Relaxed point defects in ReSiAl (P4/nmm)

Each is one defect in a periodic cell, named by the atoms that it adds and removes. Nearby atoms may have rearranged, and its site needn't be the most stable one. Unless it was free, the lattice is the bulk crystal's, which may come from another functional.

One interstitial H atom (Al8HRe8Si8), relaxed in r2SCAN with the lattice free:
25
Lattice="0 -6.3639 0 -3.1818 3.182 -8.0588 12.7431 -12.7279 16.1113" pbc="T T T"
Re -2.377 -2.369 -6.169
Re -2.377 0.817 -6.169
Al -0.729 -0.776 -4.839
Al -0.764 -3.958 -4.728
Si 0.808 -5.552 -0.655
Si 0.808 -2.364 -0.655
Si 2.401 -7.14 0.704
Si 2.392 -3.958 0.68
Re 4.001 -8.73 1.873
Re 4.001 -5.549 1.873
Al 5.603 -10.322 3.333
Al 5.548 -7.14 3.292
Al 4.015 -8.73 4.775
Al 4.015 -5.55 4.775
Re 5.596 -10.322 6.222
Re 5.574 -7.14 6.225
Si 7.173 -11.92 7.402
Si 7.173 -8.723 7.402
Si 8.779 -13.504 8.758
Si 8.78 -10.322 8.756
Al 10.308 -15.191 12.806
H 11.149 -13.504 12.775
Al 10.308 -11.816 12.806
Re 11.946 -16.686 14.266
Re 11.94 -13.504 14.282
